Relaxed structures from a DFT study of one HF molecule in hydrogenated amorphous carbon (a-C:H) with 36% H (modelled as C96H54)

They can include metastable forms, forms that only their symmetry keeps from distorting, and reference structures, such as a clean host or a free molecule. Many lattices were held, and may come from another functional. Learned potentials proposed many of the starting structures, and made any amorphous part.

A cell of the film with one added HF (96 C, 1 F and 55 H atoms), relaxed in r2SCAN+rVV10:
152
Lattice="10.5787 -0.1327 0.0461 -0.1333 10.3757 0.0288 0.0463 0.0286 10.0844" pbc="T T T"
C 0.429 3.846 0.129
C 8.79 4.66 0.116
C 3.707 1.155 0.189
C 4.05 6.932 0.178
H 6.437 7.821 0.321
H 4.957 6.354 0.373
C 10.288 0.992 0.491
C 2.954 3.504 0.522
H 5.643 3.487 0.481
C 1.538 6.776 0.466
C 8.587 9.307 0.523
C 1.513 2.999 0.641
C 2.853 6.025 0.628
C 0.057 6.342 0.634
C 8.063 2.451 0.664
H 5.669 0.583 0.781
C 1.289 1.654 0.765
C 10.156 4.769 0.83
C 2.554 0.85 0.927
H 7.21 1.816 0.925
C 7.699 3.909 0.859
C 4.099 8.285 0.914
C 2.666 8.801 0.927
C 9.692 9.992 0.939
H 8.429 8.366 1.047
H 0.672 8.541 1.057
C 9.317 1.897 1.37
C 1.532 7.956 1.387
H 4.551 4.472 1.621
H 10.233 6.69 1.58
H 3.04 5.763 1.65
H 9.891 2.682 1.847
H 10.2 9.602 1.816
C 2.464 10.016 1.761
H 4.497 2.748 1.861
C 3.878 3.648 1.858
H 7.547 4.256 1.89
H 10.047 4.561 1.903
H 4.586 8.25 1.893
H 8.978 1.274 2.206
H 9.073 8.385 2.675
H 1.236 5.431 2.811
C 1.29 7.674 2.887
H 0.226 7.782 3.073
C 2.279 9.909 3.104
C 1.75 6.316 3.172
C 3.538 3.808 3.34
H 6.584 7.953 3.28
H 7.377 6.384 3.374
H 2.247 0.454 3.637
H 1.828 3.464 3.603
C 8.698 8.085 3.637
F 0.905 3.199 3.687
C 2.931 6.276 3.783
C 7.381 7.4 3.802
H 3.736 2.894 3.908
H 4.222 8.051 3.916
C 2.06 8.584 3.866
C 3.438 4.92 4.115
H 9.587 2.81 4.425
H 9.459 5.397 4.386
C 3.288 7.684 4.359
H 5.217 6.075 4.569
C 9.283 8.389 4.797
H 7.934 3.197 4.882
H 5.631 8.884 5.089
C 10.402 9.293 5.12
C 8.991 3.319 5.182
C 1.239 8.897 5.207
C 9.294 4.805 5.287
H 1.561 5.378 5.327
C 7.182 7.387 5.333
H 0.603 6.858 5.44
C 3.639 4.971 5.606
C 4.935 5.889 5.612
H 7.116 6.356 5.664
C 10.132 0.013 5.814
C 5.985 8.189 5.863
H 5.726 5.263 6.006
C 3.485 7.778 5.958
C 8.445 7.964 5.96
C 2.13 9.808 6
H 4.604 3.025 6.065
C 2.292 5.495 6.116
C 1.029 7.577 6.142
C 0.525 1.141 6.189
C 1.83 0.767 6.28
C 4.877 7.233 6.337
C 8.773 0.107 6.39
H 0.785 3.248 6.44
C 3.276 9.202 6.416
H 5.65 0.488 6.524
C 4.012 3.841 6.472
C 9.221 5.334 6.524
H 2.558 1.493 6.64
C 9.21 2.761 6.599
H 6.762 3.867 6.644
C 2.377 6.914 6.641
C 7.94 9.312 6.629
H 7.36 1.646 6.793
C 0.098 2.471 6.796
H 1.901 4.862 6.911
C 9.2 6.893 6.896
C 8.407 1.467 7.019
C 6.49 9.028 7.093
H 5.803 2.249 7.19
C -0.044 7.753 7.222
H 10.27 8.683 7.327
C 5.497 10.196 7.424
C 8.767 4.107 7.46
C 7.244 4.16 7.579
C 4.027 9.75 7.584
H 3.648 0.307 7.823
C 3.838 3.969 7.814
H 6.969 5.198 7.773
H 8.637 6.878 7.818
C 5.22 7.055 7.875
H 5.501 6.014 8.036
C 2.782 6.654 8.191
C 5.714 2.23 8.274
C 0.319 2.292 8.305
H 7.298 7.4 8.263
C 6.392 7.994 8.251
H 1.369 2.04 8.466
H 10.34 0.069 8.609
C 8.528 1.324 8.593
C 4.388 2.862 8.624
C 3.122 5.073 8.558
C 0.381 7.383 8.589
C 5.956 0.74 8.688
C 4.031 7.344 8.713
C 6.833 3.249 8.766
C 3.827 8.851 8.815
C 9.134 3.817 8.925
C 7.424 0.407 9.041
C 10.037 1.048 9.001
C 10.505 3.348 9.114
C 1.754 7.389 9.121
H 1.77 9.668 9.139
C 8.168 2.616 9.222
C 2.422 8.846 9.446
H 9.04 7.061 9.474
C 10.096 6.897 9.574
C 6.303 8.645 9.669
C 3.748 2.515 9.765
C 7.47 9.642 9.766
C 2.983 4.852 9.883
H 6.179 5.057 9.868
C 4.838 9.208 9.945
C 5.054 0.354 10.022
H 8.41 5.656 9.975
C 6.496 4.029 10.064

A cell of the film with one added HF (96 C, 1 F and 55 H atoms), relaxed in r2SCAN+rVV10:
152
Lattice="10.5787 -0.1327 0.0461 -0.1333 10.3757 0.0288 0.0463 0.0286 10.0844" pbc="T T T"
C 0.373 3.893 0.139
C 8.741 4.714 0.096
C 3.646 1.192 0.191
C 4.007 6.97 0.19
H 6.394 7.868 0.33
H 4.911 6.389 0.39
C 10.222 1.041 0.511
C 2.898 3.543 0.539
H 5.572 3.597 0.451
C 1.494 6.822 0.477
C 8.529 9.357 0.54
C 2.807 6.067 0.643
C 0.009 6.395 0.645
C 7.994 2.512 0.656
C 1.454 3.047 0.665
H 5.605 0.633 0.786
C 1.224 1.702 0.795
C 7.64 3.976 0.836
C 10.099 4.823 0.824
C 2.488 0.89 0.931
H 7.135 1.887 0.919
C 4.062 8.325 0.923
C 2.63 8.842 0.934
C 9.632 10.041 0.962
H 8.365 8.418 1.066
H 0.631 8.592 1.067
C 9.239 1.951 1.375
C 1.49 8.002 1.398
H 10.191 6.736 1.597
H 4.476 4.506 1.664
H 2.992 5.808 1.667
H 10.134 9.653 1.844
C 2.418 10.057 1.762
H 9.81 2.74 1.851
H 4.429 2.782 1.896
C 3.8 3.678 1.885
H 7.48 4.331 1.863
H 9.97 4.616 1.897
H 4.554 8.292 1.899
H 8.885 1.332 2.208
H 9.032 8.414 2.683
H 1.178 5.463 2.84
C 1.245 7.716 2.894
H 0.184 7.841 3.081
C 2.244 9.946 3.117
H 4.211 0.144 3.156
C 1.689 6.354 3.194
F 5.106 0.441 3.339
H 6.546 8.003 3.294
C 3.427 3.828 3.355
H 7.326 6.424 3.377
H 2.156 0.489 3.638
C 8.658 8.117 3.646
C 2.876 6.302 3.795
C 7.338 7.438 3.81
H 3.539 2.895 3.913
H 4.184 8.071 3.926
C 2.021 8.616 3.878
C 3.363 4.935 4.123
H 9.499 5.464 4.402
C 3.245 7.71 4.366
H 9.814 2.886 4.476
H 5.157 6.096 4.58
H 8.099 3.18 4.719
C 9.244 8.423 4.805
H 5.59 8.916 5.095
C 10.363 9.329 5.127
C 9.095 3.361 5.158
C 1.2 8.932 5.217
C 9.325 4.858 5.291
H 1.511 5.422 5.342
C 7.14 7.421 5.341
H 0.563 6.898 5.452
C 3.579 5.002 5.615
C 4.881 5.916 5.624
H 7.073 6.387 5.669
C 10.096 0.047 5.824
C 5.942 8.222 5.869
H 5.672 5.288 6.016
C 3.444 7.809 5.968
C 8.404 8 5.969
C 2.094 9.84 6.007
H 4.536 3.056 6.071
C 2.24 5.532 6.133
C 0.494 1.172 6.205
C 0.988 7.617 6.154
C 1.799 0.799 6.289
C 4.834 7.263 6.346
C 8.735 0.144 6.394
C 3.237 9.232 6.423
H 5.606 0.519 6.52
H 0.778 3.273 6.483
C 3.956 3.877 6.484
C 9.197 5.376 6.527
H 2.528 1.524 6.648
C 9.204 2.8 6.595
H 6.747 3.864 6.602
C 7.898 9.349 6.634
C 2.333 6.951 6.654
H 7.33 1.699 6.773
C 0.078 2.498 6.825
H 1.844 4.905 6.93
C 9.159 6.932 6.906
C 8.374 1.51 7.009
C 6.447 9.064 7.098
H 5.735 2.283 7.187
C 10.493 7.663 7.278
H 10.225 8.725 7.333
C 8.736 4.143 7.444
C 5.454 10.233 7.424
C 7.208 4.183 7.54
C 3.988 9.783 7.588
H 6.918 5.222 7.704
H 3.606 0.34 7.826
C 3.784 4.006 7.827
H 8.595 6.91 7.828
C 5.179 7.091 7.886
H 5.463 6.051 8.048
C 2.738 6.691 8.204
C 0.279 2.321 8.33
C 5.659 2.27 8.272
H 7.256 7.441 8.275
C 6.35 8.034 8.26
H 1.327 2.067 8.505
H 10.283 0.105 8.634
C 8.479 1.37 8.591
C 4.333 2.899 8.635
C 3.073 5.112 8.574
C 0.338 7.432 8.601
C 5.907 0.782 8.688
C 6.784 3.296 8.745
C 3.99 7.38 8.724
C 3.787 8.887 8.821
C 9.089 3.858 8.916
C 7.374 0.453 9.041
C 9.983 1.088 9.018
C 10.458 3.385 9.124
C 1.712 7.431 9.132
H 1.733 9.709 9.147
C 8.114 2.664 9.213
H 8.997 7.139 9.494
C 2.384 8.885 9.453
C 10.052 6.961 9.591
C 6.259 8.69 9.676
C 3.692 2.555 9.779
H 6.161 5.137 9.811
C 7.421 9.69 9.773
C 2.933 4.892 9.899
H 8.37 5.709 9.937
C 5.002 0.395 10.022
C 6.446 4.104 10.03
C 4.795 9.249 9.95
